Relaxed point defects in Sr2NbN3 (C2/c)

Each is one defect in a periodic cell, named by the atoms that it adds and removes. Nearby atoms may have rearranged, and its site needn't be the most stable one. Unless it was free, the lattice is the bulk crystal's, which may come from another functional.

N in place of one Nb atom (N37Nb11Sr24, charge -3, atomic moments summing to 0.6 μB), loosely relaxed in r2SCAN:
72
Lattice="-9.0343 -5.6187 0.0022 -9.0343 5.6187 0.0022 0.5517 0 -12.5537" pbc="T T T"
N -10.441 1.08 -12.177
N -4.19 1.068 -12.156
N -7.245 -4.639 -12.081
Sr -9.774 -4.248 -11.572
Sr -12.996 1.306 -11.603
Sr -6.806 1.258 -11.515
N -3.617 -1.87 -11.011
N -9.475 -1.743 -10.993
N -6.409 3.773 -11.035
Sr -12.926 -2.304 -10.767
Sr -10.088 3.343 -10.811
Nb -3.87 0.022 -10.55
Nb -9.978 0.117 -10.564
Nb -15.942 -0.051 -10.518
Sr -6.998 -1.961 -10.278
N -8.754 1.296 -9.645
N -14.576 0.961 -9.457
N -2.411 1.046 -9.513
N -11.617 -0.006 -9.409
N -5.413 0.156 -9.447
N -8.544 5.375 -9.401
Nb -1.212 -0.074 -8.357
Sr -7.182 3.061 -8.38
Nb -13.269 -0.069 -8.336
Sr -9.973 -2.285 -8.139
Sr -4.408 -2.284 -8.123
N -7.566 -2.297 -7.873
N -13.709 -1.902 -7.891
N -10.87 3.791 -7.857
Sr -4.135 1.25 -7.368
Sr -10.35 1.293 -7.382
Sr -7.252 -4.563 -7.266
N -10.015 -4.662 -6.77
N -13.065 0.984 -6.751
N -7.82 1.05 -6.742
N -6.644 1.184 -6.574
N -10.516 -1.072 -5.822
N -4.54 -1.061 -5.796
Sr -7.197 -1.369 -5.7
N -7.545 4.47 -5.725
Sr -13.205 -1.364 -5.345
Sr -10.233 4.3 -5.345
N -6.857 -3.842 -4.681
N -9.825 1.843 -4.707
N -3.711 1.802 -4.741
Sr -10.193 -3.363 -4.544
Sr -13.381 2.259 -4.525
Nb -10.263 0.003 -4.276
Nb -4.259 0.019 -4.252
Nb -16.296 -0.042 -4.202
Sr -7.356 2.361 -4.23
N -8.947 -1.041 -3.158
N -11.956 0.025 -3.215
N -14.95 -1.114 -3.115
N -2.941 -1.029 -3.122
N -5.889 0.163 -3.119
N -8.938 5.571 -3.142
Nb -13.595 -0.017 -2.079
Nb -7.587 0.022 -2.084
Nb -1.555 0.01 -2.053
Sr -10.601 2.282 -1.808
Sr -4.429 2.26 -1.791
Sr -7.572 -3.337 -1.722
N -10.906 -3.762 -1.569
N -14.065 1.801 -1.618
N -8.071 1.833 -1.58
Sr -10.624 -1.251 -0.967
Sr -4.684 -1.302 -0.965
Sr -7.636 4.286 -0.941
N -13.268 -1.071 -0.536
N -7.27 -1.016 -0.542
N -10.269 4.577 -0.509

N in place of one Nb atom (N37Nb11Sr24, charge -5, atomic moments summing to 0.6 μB), loosely relaxed in r2SCAN:
72
Lattice="-9.0343 -5.6187 0.0022 -9.0343 5.6187 0.0022 0.5517 0 -12.5537" pbc="T T T"
N -10.455 1.058 -12.198
N -4.179 1.056 -12.16
N -7.203 -4.666 -12.098
Sr -9.735 -4.249 -11.558
Sr -12.972 1.303 -11.611
Sr -6.787 1.233 -11.503
N -3.512 -1.893 -11.056
N -6.412 3.751 -11.06
N -9.499 -1.762 -10.995
Sr -12.931 -2.317 -10.757
Sr -9.995 3.323 -10.811
Nb -3.821 -0.017 -10.577
Nb -9.973 0.112 -10.58
Nb -15.917 -0.073 -10.523
Sr -7.024 -1.953 -10.224
N -8.713 1.274 -9.706
N -5.379 0.034 -9.497
N -14.543 0.947 -9.476
N -2.405 1.05 -9.528
N -11.581 0.044 -9.389
N -8.537 5.423 -9.436
Nb -1.191 -0.06 -8.376
Nb -13.239 -0.065 -8.329
Sr -7.215 2.998 -8.178
Sr -10.057 -2.312 -8.147
Sr -4.271 -2.329 -8.138
N -13.612 -1.914 -7.955
N -7.654 -2.281 -7.911
N -10.802 3.78 -7.894
Sr -4.286 1.195 -7.375
Sr -7.238 -4.512 -7.272
Sr -10.196 1.258 -7.348
N -9.987 -4.66 -6.791
N -13.149 0.96 -6.719
N -7.874 1.236 -6.502
N -6.527 1.303 -6.469
Sr -7.152 -1.116 -5.871
N -10.571 -1.047 -5.85
N -4.392 -1.119 -5.798
N -7.572 4.539 -5.753
Sr -13.244 -1.46 -5.356
Sr -10.316 4.326 -5.357
N -6.89 -3.811 -4.664
N -3.573 1.764 -4.7
Sr -10.094 -3.318 -4.588
N -10.181 1.907 -4.547
Sr -13.354 2.25 -4.529
Nb -10.327 -0.004 -4.273
Nb -4.264 0.029 -4.265
Sr -7.486 2.34 -4.343
Nb -16.319 -0.018 -4.215
N -11.997 -0.171 -3.192
N 0.059 -0.027 -3.172
N -14.99 -1.124 -3.121
N -8.99 -1.01 -3.131
N -5.883 0.187 -3.098
N -3.002 -0.98 -3.042
Nb -13.626 -0.056 -2.077
Nb -7.595 0.029 -2.09
Nb -1.562 0.03 -2.041
Sr -4.426 2.246 -1.811
Sr -10.638 2.3 -1.834
Sr -7.564 -3.332 -1.731
N -14.033 1.794 -1.64
N -8.104 1.821 -1.553
N -10.887 -3.75 -1.516
Sr -10.648 -1.255 -0.981
Sr -4.7 -1.297 -0.997
Sr -7.645 4.263 -0.963
N -7.257 -1.027 -0.558
N -13.32 -1.089 -0.516
N -10.232 4.582 -0.515

Sr in place of one N atom (N35Nb12Sr25, charge +1, atomic moments summing to 1 μB), relaxed in r2SCAN:
72
Lattice="-9.0343 -5.6187 0.0022 -9.0343 5.6187 0.0022 0.5517 0 -12.5537" pbc="T T T"
N -7.34 -4.49 -12.046
N -10.128 0.945 -11.983
N -4.083 1.082 -12.036
Sr -10.089 -4.458 -11.725
Sr -12.701 1.232 -11.554
Sr -6.899 1.304 -11.594
Sr -6.132 -2.267 -11.065
N -6.496 3.834 -11.051
N -10.056 -1.987 -10.886
N -3.554 -1.827 -10.939
Sr -12.928 -2.241 -10.779
Sr -9.945 3.293 -10.695
Nb -16.013 0.005 -10.55
Nb -3.926 0.033 -10.457
Nb -9.923 -0.089 -10.379
N -5.659 -0.037 -9.501
N -8.7 5.54 -9.536
N -14.723 1.105 -9.425
N -8.592 1.296 -9.422
Sr -8.522 -3.021 -9.347
N -11.617 0.156 -9.311
N -2.676 1.014 -9.211
Nb -7.396 0.078 -8.476
Nb -1.196 0.027 -8.273
Nb -13.333 0.086 -8.327
Sr -7.316 3.35 -8.1
Sr -4.083 -2.23 -8.021
N -13.637 -1.777 -7.859
Sr -11.031 -2.24 -7.804
N -10.595 3.836 -7.703
Sr -4.565 1.253 -7.284
Sr -10.281 1.256 -7.191
Sr -7.083 -4.462 -7.001
N -9.69 -4.376 -6.887
N -7.116 0.989 -6.818
N -13.141 1.097 -6.731
N -4.575 -1.017 -5.813
N -10.663 -1.013 -5.673
N -7.394 4.57 -5.727
Sr -7.141 -1.265 -5.307
Sr -10.081 4.289 -5.254
Sr -13.249 -1.267 -5.247
N -3.709 1.84 -4.888
N -9.809 1.83 -4.655
N -6.735 -3.807 -4.567
Sr -10.218 -3.32 -4.488
Sr -7.274 2.254 -4.47
Sr -13.213 2.325 -4.434
Nb -4.185 0.06 -4.299
Nb -16.21 -0.02 -4.124
Nb -10.253 0.019 -4.145
N -2.857 -1.052 -3.244
N -5.85 0.135 -3.21
N -8.855 -1.057 -3.137
N -8.872 5.597 -3.125
N -14.897 -1.073 -3.035
N -11.896 0.082 -3.039
Nb -7.496 0.032 -2.093
Nb -1.54 -0.023 -2.118
Nb -13.57 0.053 -1.982
Sr -7.5 -3.301 -1.817
Sr -4.546 2.314 -1.783
N -11.039 -3.829 -1.659
Sr -10.492 2.231 -1.746
N -7.955 1.833 -1.576
N -13.988 1.868 -1.437
Sr -4.468 -1.252 -1.009
Sr -7.646 4.31 -0.975
Sr -10.648 -1.326 -0.885
N -7.105 -1.008 -0.564
N -13.242 -1.007 -0.456
N -10.368 4.539 -0.535

Sr in place of one N atom (N35Nb12Sr25, charge +3), loosely relaxed in r2SCAN:
72
Lattice="-9.0343 -5.6187 0.0022 -9.0343 5.6187 0.0022 0.5517 0 -12.5537" pbc="T T T"
N -7.3 -4.543 -12.056
N -10.179 1.003 -11.99
N -4.207 1.07 -12.028
Sr -9.998 -4.36 -11.723
Sr -12.78 1.258 -11.558
Sr -6.964 1.276 -11.648
Sr -6.345 -2.257 -11.16
N -3.587 -1.809 -10.953
N -6.548 3.772 -11.03
N -9.335 -1.82 -10.884
Sr -13.091 -2.26 -10.787
Sr -9.978 3.354 -10.761
Nb -16.028 -0.04 -10.552
Nb -3.959 0.02 -10.474
Nb -9.94 -0.035 -10.425
N 0.299 -0.073 -9.582
N -5.687 -0.13 -9.427
N -11.669 -0.039 -9.396
N -14.788 1.098 -9.391
N -8.675 1.147 -9.363
N -2.664 1.056 -9.299
Sr -8.435 -3.128 -9.09
Nb -13.366 0.059 -8.355
Nb -7.333 0.112 -8.394
Nb -1.219 0.032 -8.31
Sr -7.324 3.379 -8.052
Sr -4.113 -2.224 -8.027
Sr -11.103 -2.237 -7.795
N -13.712 -1.781 -7.844
N -10.635 3.858 -7.718
Sr -4.519 1.25 -7.257
Sr -10.363 1.295 -7.183
N -9.665 -4.329 -6.974
Sr -7.011 -4.507 -6.889
N -7.059 1.048 -6.807
N -13.118 1.084 -6.777
N -4.582 -1.026 -5.806
N -10.643 -0.993 -5.727
N -7.385 4.581 -5.685
Sr -7.114 -1.303 -5.256
Sr -10.087 4.312 -5.252
Sr -13.25 -1.284 -5.224
N -3.657 1.826 -4.915
N -9.845 1.846 -4.683
N -6.706 -3.827 -4.517
Sr -10.196 -3.311 -4.499
Sr -13.17 2.311 -4.422
Sr -7.296 2.27 -4.448
Nb -4.176 0.062 -4.298
Nb -10.251 0.027 -4.179
Nb -16.198 -0.036 -4.062
N -8.834 -1.052 -3.199
N -2.86 -1.035 -3.221
N -5.859 0.166 -3.242
N -11.881 0.063 -3.051
N -8.872 5.592 -3.098
N -14.883 -1.101 -2.989
Nb -7.507 0.048 -2.132
Nb -1.546 0.012 -2.099
Nb -13.536 0.024 -1.958
Sr -7.478 -3.326 -1.858
Sr -10.543 2.263 -1.776
Sr -4.515 2.317 -1.778
N -11.008 -3.784 -1.636
N -8.016 1.824 -1.592
N -13.965 1.844 -1.446
Sr -10.552 -1.288 -0.952
Sr -4.499 -1.249 -1.016
Sr -7.675 4.299 -0.97
N -7.132 -1.008 -0.614
N -10.388 4.592 -0.507
N -13.163 -1.023 -0.418

Sr in place of one N atom (N35Nb12Sr25, charge +5), relaxed in r2SCAN:
72
Lattice="-9.0343 -5.6187 0.0022 -9.0343 5.6187 0.0022 0.5517 0 -12.5537" pbc="T T T"
N -7.269 -4.539 -12.098
N -10.132 0.979 -12.032
N -4.224 1.078 -11.98
Sr -10.026 -4.328 -11.713
Sr -7.016 1.297 -11.661
Sr -12.799 1.267 -11.607
Sr -6.42 -2.255 -11.16
N -6.609 3.795 -11.015
N -3.651 -1.793 -10.907
Sr -13.173 -2.24 -10.812
Sr -10.028 3.411 -10.799
Nb -16.07 -0.009 -10.57
N -9.168 -1.722 -10.502
Nb -4.067 0.018 -10.429
Nb -9.948 0.06 -10.403
N 0.206 -0.005 -9.665
N -5.872 -0.175 -9.401
N -11.68 0.045 -9.414
N -8.675 1.279 -9.364
N -14.865 1.117 -9.338
N -2.791 0.998 -9.202
Sr -8.249 -3.259 -8.94
Nb -7.538 0.045 -8.413
Nb -13.382 0.082 -8.366
Nb -1.241 0.056 -8.302
Sr -7.406 3.4 -8.074
Sr -4.029 -2.209 -8.02
Sr -11.14 -2.265 -7.907
N -13.742 -1.753 -7.88
N -10.568 3.878 -7.687
Sr -4.644 1.254 -7.281
Sr -10.406 1.351 -7.178
N -9.546 -4.302 -7.031
N -7.165 1.013 -6.895
Sr -15.918 0.994 -6.786
N -13.086 1.069 -6.768
N -10.345 -1.014 -5.903
N -4.663 -1.044 -5.829
N -7.353 4.54 -5.627
Sr -13.256 -1.31 -5.253
Sr -10.041 4.311 -5.221
Sr -7.103 -1.34 -5.141
N -3.647 1.815 -4.987
N -9.831 1.832 -4.654
Sr -10.169 -3.345 -4.565
N -6.697 -3.849 -4.486
Sr -13.157 2.309 -4.379
Sr -7.276 2.26 -4.41
Nb -10.198 -0.007 -4.253
Nb -4.174 0.063 -4.344
Nb -16.179 -0.063 -4.004
N -2.848 -1.003 -3.261
N -5.844 0.162 -3.253
N -8.823 -1.023 -3.188
N -11.858 -0.067 -3.168
N -8.863 5.572 -3.072
N -14.867 -1.134 -2.953
Nb -1.552 0.026 -2.096
Nb -7.484 0.058 -2.122
Nb -13.477 -0.014 -1.99
Sr -7.43 -3.326 -1.861
Sr -10.528 2.27 -1.83
Sr -4.509 2.312 -1.769
N -10.996 -3.769 -1.627
N -7.996 1.832 -1.599
N -13.86 1.827 -1.517
Sr -10.519 -1.296 -1.011
Sr -4.471 -1.234 -1.009
Sr -7.685 4.293 -0.971
N -7.132 -1.004 -0.603
N -10.436 4.606 -0.501
N -13.099 -1.021 -0.422

Sr in place of one N atom (N35Nb12Sr25, charge -1), relaxed in r2SCAN:
72
Lattice="-9.0343 -5.6187 0.0022 -9.0343 5.6187 0.0022 0.5517 0 -12.5537" pbc="T T T"
N -7.36 -4.493 -12.068
N -4.039 1.084 -12.071
N -10.022 0.954 -12.005
Sr -10.104 -4.457 -11.702
Sr -6.956 1.277 -11.593
Sr -12.657 1.226 -11.518
Sr -6.144 -2.237 -11.023
N -6.519 3.845 -11.042
N -10.173 -2.014 -10.878
N -3.557 -1.829 -10.929
Sr -12.935 -2.242 -10.772
Sr -9.928 3.28 -10.671
Nb -16.01 0.032 -10.551
Nb -3.929 0.049 -10.469
Nb -9.901 -0.113 -10.366
N -5.674 0.038 -9.558
N -14.687 1.117 -9.458
N -8.672 5.575 -9.491
Sr -8.53 -2.947 -9.356
N -8.619 1.398 -9.39
N -11.609 0.157 -9.253
N -2.698 1.008 -9.18
Nb -7.438 0.084 -8.525
Nb -1.206 0.033 -8.256
Nb -13.332 0.071 -8.313
Sr -7.346 3.337 -8.125
Sr -4.12 -2.249 -8.043
Sr -11.025 -2.243 -7.832
N -13.625 -1.8 -7.847
N -10.603 3.835 -7.713
Sr -4.601 1.241 -7.302
Sr -10.275 1.239 -7.213
Sr -7.105 -4.474 -7.049
N -9.723 -4.433 -6.811
N -7.131 0.958 -6.803
N -13.171 1.093 -6.709
N -4.531 -1.016 -5.816
N -10.682 -1.028 -5.66
N -7.403 4.554 -5.722
Sr -7.125 -1.254 -5.372
Sr -13.248 -1.271 -5.253
Sr -10.086 4.29 -5.265
N -3.715 1.85 -4.868
N -9.811 1.827 -4.654
N -6.739 -3.813 -4.568
Sr -10.21 -3.316 -4.489
Sr -7.278 2.234 -4.503
Sr -13.225 2.324 -4.45
Nb -4.168 0.059 -4.298
Nb -16.208 -0.026 -4.13
Nb -10.253 0.014 -4.145
N -2.841 -1.05 -3.235
N -5.832 0.116 -3.215
N -8.855 -1.067 -3.145
N -8.86 5.589 -3.112
N -14.884 -1.071 -3.043
N -11.892 0.083 -3.032
Nb -7.483 0.024 -2.113
Nb -1.528 -0.022 -2.109
Nb -13.565 0.058 -1.978
Sr -7.496 -3.302 -1.807
Sr -4.54 2.312 -1.79
N -11.023 -3.822 -1.662
Sr -10.463 2.223 -1.731
N -7.92 1.839 -1.606
N -13.981 1.87 -1.438
Sr -4.463 -1.26 -0.995
Sr -7.632 4.308 -0.965
Sr -10.647 -1.318 -0.853
N -7.082 -1.017 -0.592
N -13.256 -1.005 -0.451
N -10.356 4.536 -0.531

Sr in place of one N atom (N35Nb12Sr25, charge +2, atomic moments summing to 0.4 μB), loosely relaxed in r2SCAN:
72
Lattice="-9.0343 -5.6187 0.0022 -9.0343 5.6187 0.0022 0.5517 0 -12.5537" pbc="T T T"
N -7.289 -4.553 -12.083
N -10.197 1.004 -11.977
N -4.173 1.073 -12.047
Sr -9.98 -4.346 -11.709
Sr -6.938 1.285 -11.626
Sr -12.756 1.252 -11.543
Sr -6.316 -2.266 -11.132
N -6.548 3.791 -11.023
N -9.345 -1.822 -10.934
N -3.602 -1.815 -10.947
Sr -13.093 -2.263 -10.774
Sr -9.98 3.342 -10.733
Nb -16.023 -0.012 -10.554
Nb -3.956 0.033 -10.475
Nb -9.915 -0.035 -10.403
N 0.316 -0.047 -9.561
N -5.693 -0.061 -9.482
N -11.659 -0.045 -9.386
N -14.744 1.094 -9.418
N -8.621 1.215 -9.44
N -2.668 1.069 -9.282
Sr -8.445 -3.068 -9.083
Nb -13.356 0.047 -8.35
Nb -7.373 0.072 -8.407
Nb -1.219 0.039 -8.306
Sr -7.334 3.35 -8.097
Sr -4.142 -2.235 -8.045
Sr -11.093 -2.237 -7.771
N -13.721 -1.791 -7.841
N -10.622 3.851 -7.743
Sr -4.542 1.245 -7.272
Sr -10.338 1.263 -7.196
Sr -7.022 -4.544 -6.929
N -9.68 -4.362 -6.928
N -7.104 1.018 -6.817
N -13.111 1.079 -6.775
N -4.555 -1.018 -5.805
N -10.698 -1.005 -5.684
N -7.396 4.55 -5.685
Sr -7.101 -1.305 -5.27
Sr -10.098 4.32 -5.267
Sr -13.271 -1.281 -5.227
N -3.678 1.84 -4.9
N -9.856 1.846 -4.695
N -6.701 -3.844 -4.54
Sr -10.209 -3.307 -4.485
Sr -7.309 2.247 -4.463
Sr -13.17 2.309 -4.441
Nb -4.176 0.068 -4.294
Nb -10.261 0.029 -4.165
Nb -16.2 -0.048 -4.077
N -8.845 -1.054 -3.188
N -2.86 -1.027 -3.211
N -5.858 0.164 -3.236
N -8.87 5.591 -3.097
N -14.883 -1.098 -2.991
N -11.882 0.086 -3.024
Nb -7.506 0.04 -2.128
Nb -1.539 0.009 -2.09
Sr -7.482 -3.32 -1.853
Nb -13.545 0.03 -1.949
Sr -10.545 2.27 -1.762
Sr -4.501 2.323 -1.778
N -10.99 -3.779 -1.639
N -8.024 1.818 -1.592
N -13.978 1.846 -1.43
Sr -4.494 -1.253 -1.009
Sr -7.669 4.29 -0.97
Sr -10.559 -1.277 -0.922
N -7.121 -1.012 -0.609
N -10.374 4.592 -0.499
N -13.181 -1.027 -0.415

Sr in place of one N atom (N35Nb12Sr25, charge +4, atomic moments summing to 0.5 μB), loosely relaxed in r2SCAN:
72
Lattice="-9.0343 -5.6187 0.0022 -9.0343 5.6187 0.0022 0.5517 0 -12.5537" pbc="T T T"
N -7.296 -4.541 -12.061
N -10.154 0.994 -12.001
N -4.208 1.072 -12.012
Sr -10.016 -4.343 -11.719
Sr -12.784 1.261 -11.582
Sr -6.992 1.284 -11.648
Sr -6.36 -2.26 -11.178
N -6.56 3.778 -11.022
N -3.624 -1.801 -10.934
Sr -13.113 -2.252 -10.805
Sr -10.007 3.378 -10.778
N -9.303 -1.801 -10.736
Nb -16.046 -0.036 -10.556
Nb -4.005 0.024 -10.456
Nb -9.947 0.001 -10.411
N 0.254 -0.057 -9.623
N -5.769 -0.129 -9.417
N -11.678 0.01 -9.4
N -14.838 1.122 -9.365
N -2.719 1.028 -9.257
N -8.664 1.175 -9.349
Sr -8.353 -3.191 -9.04
Nb -7.406 0.046 -8.379
Nb -13.381 0.078 -8.365
Nb -1.225 0.043 -8.305
Sr -7.363 3.383 -8.067
Sr -4.059 -2.212 -8.026
Sr -11.125 -2.246 -7.858
N -13.726 -1.761 -7.863
N -10.605 3.87 -7.69
Sr -4.561 1.253 -7.268
Sr -10.395 1.321 -7.18
N -9.61 -4.294 -7.015
N -7.078 1.04 -6.858
Sr -16.005 1.06 -6.845
N -13.115 1.085 -6.776
N -10.54 -0.997 -5.794
N -4.616 -1.035 -5.82
N -7.372 4.565 -5.66
Sr -13.233 -1.285 -5.237
Sr -7.108 -1.325 -5.192
Sr -10.059 4.308 -5.23
N -3.663 1.821 -4.942
N -9.82 1.84 -4.679
N -6.711 -3.831 -4.503
Sr -10.195 -3.327 -4.534
Sr -13.171 2.306 -4.401
Sr -7.275 2.264 -4.43
Nb -4.176 0.057 -4.319
Nb -10.226 0.017 -4.206
Nb -16.188 -0.047 -4.038
N -5.854 0.155 -3.25
N -8.827 -1.046 -3.194
N -2.853 -1.027 -3.241
N -11.866 0.029 -3.091
N -8.862 5.577 -3.081
N -14.869 -1.117 -2.981
Nb -1.547 0.015 -2.101
Nb -7.498 0.054 -2.129
Nb -13.511 0.012 -1.972
Sr -7.468 -3.325 -1.854
Sr -10.53 2.264 -1.799
Sr -4.507 2.315 -1.776
N -10.997 -3.779 -1.637
N -8.003 1.831 -1.597
N -13.934 1.837 -1.471
Sr -10.536 -1.292 -0.958
Sr -4.491 -1.244 -1.021
Sr -7.674 4.297 -0.967
N -7.138 -1 -0.607
N -10.413 4.598 -0.503
N -13.137 -1.02 -0.421

Sr in place of one Nb atom (N36Nb11Sr25, charge -3), loosely relaxed in r2SCAN:
72
Lattice="-9.0343 -5.6187 0.0022 -9.0343 5.6187 0.0022 0.5517 0 -12.5537" pbc="T T T"
N -10.399 1.057 -12.183
N -7.227 -4.581 -12.054
N -4.219 1.055 -12.134
Sr -12.956 1.29 -11.607
Sr -9.823 -4.246 -11.542
Sr -6.845 1.262 -11.533
N -3.499 -1.877 -11.101
N -6.449 3.78 -11.052
N -9.406 -1.728 -10.924
Sr -9.998 3.365 -10.785
Sr -12.981 -2.301 -10.736
Sr -6.916 -2.262 -10.657
Nb -3.872 -0.035 -10.579
Nb -10.017 0.114 -10.557
Nb -15.983 -0.056 -10.509
N -5.493 -0.1 -9.576
N -8.903 1.372 -9.574
N -11.687 -0.005 -9.468
N -2.519 1.078 -9.494
N -14.644 1.009 -9.446
N -8.623 5.495 -9.439
Nb -1.277 -0.021 -8.357
Nb -13.302 -0.025 -8.345
Sr -7.428 0.004 -8.243
Sr -10.109 -2.329 -8.091
Sr -4.392 -2.262 -8.074
Sr -7.205 3.297 -7.951
N -13.698 -1.848 -7.882
N -10.886 3.832 -7.844
N -7.709 -2.236 -7.633
Sr -10.45 1.384 -7.321
Sr -7.291 -4.482 -7.245
Sr -4.36 1.266 -7.237
N -10.031 -4.629 -6.774
N -13.043 1.031 -6.771
N -6.736 1.387 -6.465
N -10.562 -1.014 -5.835
N -4.456 -1.078 -5.738
N -7.602 4.594 -5.723
Sr -7.116 -1.326 -5.377
Sr -13.222 -1.393 -5.33
Sr -10.258 4.382 -5.319
N -3.587 1.797 -4.663
N -10.016 1.89 -4.693
N -6.751 -3.815 -4.617
Sr -10.15 -3.322 -4.558
Sr -13.249 2.245 -4.503
Sr -7.386 2.314 -4.42
Nb -10.284 0.026 -4.272
Nb -16.27 -0.002 -4.174
Nb -4.214 0.037 -4.207
N -8.878 -0.982 -3.202
N -11.933 -0.058 -3.167
N -8.907 -5.567 -3.105
N -14.928 -1.111 -3.115
N -2.91 -1.014 -3.067
N -5.838 0.114 -3.045
Nb -13.581 -0.033 -2.056
Nb -7.553 0.028 -2.044
Nb -1.527 0.051 -2.023
Sr -7.542 -3.361 -1.773
Sr -10.58 2.305 -1.805
Sr -4.447 2.26 -1.789
N -14.035 1.789 -1.59
N -10.917 -3.739 -1.494
N -8.065 1.807 -1.497
Sr -10.589 -1.251 -0.969
Sr -4.644 -1.315 -1.008
Sr -7.616 4.284 -0.963
N -13.274 -1.081 -0.502
N -7.284 -1.08 -0.521
N -10.209 4.601 -0.499

Sr in place of one Nb atom (N36Nb11Sr25, charge -2, atomic moments summing to 0.7 μB), loosely relaxed in r2SCAN:
72
Lattice="-9.0343 -5.6187 0.0022 -9.0343 5.6187 0.0022 0.5517 0 -12.5537" pbc="T T T"
N -10.368 1.063 -12.154
N -7.243 -4.586 -12.059
N -4.226 1.052 -12.114
Sr -9.858 -4.268 -11.56
Sr -12.948 1.293 -11.602
Sr -6.863 1.257 -11.509
N -3.521 -1.867 -11.042
N -6.473 3.776 -11.038
N -9.446 -1.754 -10.915
Sr -12.996 -2.297 -10.754
Sr -9.997 3.35 -10.777
Sr -6.94 -2.26 -10.629
Nb -15.993 -0.054 -10.515
Nb -3.899 -0.019 -10.542
Nb -9.991 0.102 -10.537
N -5.512 -0.038 -9.504
N -2.527 1.09 -9.467
N -8.831 1.313 -9.527
N -11.659 0.019 -9.445
N -14.643 0.98 -9.442
N -8.626 5.493 -9.427
Nb -13.286 -0.025 -8.345
Nb -1.272 -0.01 -8.344
Sr -10.197 -2.329 -8.157
Sr -4.388 -2.266 -8.096
Sr -7.424 -0.041 -8.083
Sr -7.201 3.314 -8.029
N -7.61 -2.304 -7.9
N -13.668 -1.852 -7.891
N -10.884 3.852 -7.818
Sr -4.337 1.285 -7.261
Sr -10.448 1.403 -7.316
Sr -7.295 -4.499 -7.234
N -10.001 -4.588 -6.775
N -13.039 1.024 -6.763
N -6.782 1.454 -6.491
N -10.46 -1.01 -5.872
N -4.552 -1.072 -5.756
N -7.573 4.608 -5.732
Sr -13.226 -1.372 -5.338
Sr -7.134 -1.373 -5.278
Sr -10.218 4.38 -5.315
N -3.66 1.801 -4.698
N -9.972 1.886 -4.692
N -6.757 -3.791 -4.648
Sr -10.227 -3.325 -4.528
Sr -13.231 2.25 -4.498
Sr -7.366 2.326 -4.399
Nb -10.257 0.025 -4.282
Nb -16.266 0.018 -4.18
Nb -4.234 0.024 -4.225
N -8.871 -0.988 -3.197
N -11.923 -0.072 -3.197
N -8.906 -5.573 -3.12
N -14.934 -1.088 -3.117
N -2.899 -1.014 -3.113
N -5.861 0.075 -3.079
Nb -13.566 -0.031 -2.065
Nb -7.555 0.028 -2.038
Nb -1.532 0.041 -2.037
Sr -10.572 2.292 -1.795
Sr -4.466 2.261 -1.778
Sr -7.525 -3.356 -1.739
N -14.003 1.795 -1.601
N -10.942 -3.75 -1.531
N -8.05 1.82 -1.522
Sr -10.59 -1.263 -0.952
Sr -4.626 -1.31 -0.976
Sr -7.621 4.285 -0.962
N -13.267 -1.072 -0.506
N -7.287 -1.067 -0.509
N -10.244 4.593 -0.504

Nb in place of one N atom (N35Nb13Sr24, charge +2, atomic moments summing to 1.6 μB), loosely relaxed in r2SCAN:
72
Lattice="-9.0343 -5.6187 0.0022 -9.0343 5.6187 0.0022 0.5517 0 -12.5537" pbc="T T T"
N -7.209 -4.606 -12.201
N -10.068 0.933 -11.963
N -4.098 1.149 -12.002
Sr -10.167 -4.449 -11.745
Sr -6.983 1.259 -11.609
Sr -12.64 1.25 -11.544
Sr -6.118 -2.344 -11.109
N -9.622 -2.06 -10.892
N -3.515 -1.778 -10.927
N -6.887 3.831 -10.871
Sr -13.259 -2.202 -10.728
Sr -9.867 3.298 -10.721
Nb -16.051 0.129 -10.559
Nb -3.962 0.05 -10.446
Nb -9.886 -0.07 -10.34
N -14.503 1.007 -9.619
N -5.723 -0.053 -9.521
N -8.63 -4.943 -9.445
Nb -8.605 -2.744 -9.432
N -8.614 1.17 -9.41
N -11.573 0.015 -9.336
N -2.78 0.969 -9.111
Nb -7.416 -0.144 -8.487
Nb -13.295 0.057 -8.336
Nb -1.151 0.148 -8.261
Sr -3.934 -2.211 -8.061
Sr -7.363 3.266 -8.097
N -13.707 -1.784 -7.873
N -10.284 3.857 -7.908
Sr -11.078 -2.321 -7.695
Sr -4.644 1.226 -7.264
Sr -10.227 1.214 -7.181
Sr -7.107 -4.432 -7.05
N -7.216 0.795 -6.842
N -13.109 1.141 -6.784
N -9.837 -4.508 -6.674
N -4.521 -1.029 -5.845
N -10.689 -1.003 -5.66
N -7.359 4.542 -5.735
Sr -7.127 -1.331 -5.259
Sr -10.066 4.33 -5.306
Sr -13.297 -1.261 -5.236
N -3.794 1.86 -4.859
N -9.843 1.835 -4.657
N -6.714 -3.821 -4.593
Sr -13.187 2.317 -4.452
Sr -10.289 -3.304 -4.391
Sr -7.298 2.234 -4.445
Nb -4.189 0.049 -4.307
Nb -16.205 -0.027 -4.141
Nb -10.26 0.017 -4.136
N -2.845 -1.031 -3.248
N -5.857 0.067 -3.224
N -8.86 -1.067 -3.138
N -8.867 5.579 -3.135
N -14.893 -1.038 -3.009
N -11.873 0.04 -2.983
Nb -7.497 0.017 -2.097
Nb -1.529 -0.017 -2.124
Sr -7.441 -3.314 -1.865
Nb -13.553 0.045 -1.938
Sr -10.506 2.253 -1.784
Sr -4.543 2.328 -1.787
N -11.029 -3.813 -1.667
N -7.952 1.824 -1.6
N -13.919 1.88 -1.436
Sr -4.453 -1.239 -1.015
Sr -7.675 4.317 -0.959
Sr -10.602 -1.322 -0.916
N -7.125 -1.003 -0.55
N -10.388 4.56 -0.529
N -13.247 -1.019 -0.385
